Relaxed crystal structures

K2Ni2TeO6 (C2/m), relaxed in r2SCAN+U:
{"group": "C2/m", "cell": {"a": 5.302, "b": 9.132, "c": 6.496, "beta": 108.48}, "sites": [["K", "4g", 0, 0.1754, 0], ["Ni", "4h", 0, 0.334, 0.5], ["Te", "2c", 0, 0, 0.5], ["O", "4i", 0.2445, 0, 0.3308], ["O", "8j", 0.2193, 0.156, 0.6712]]}
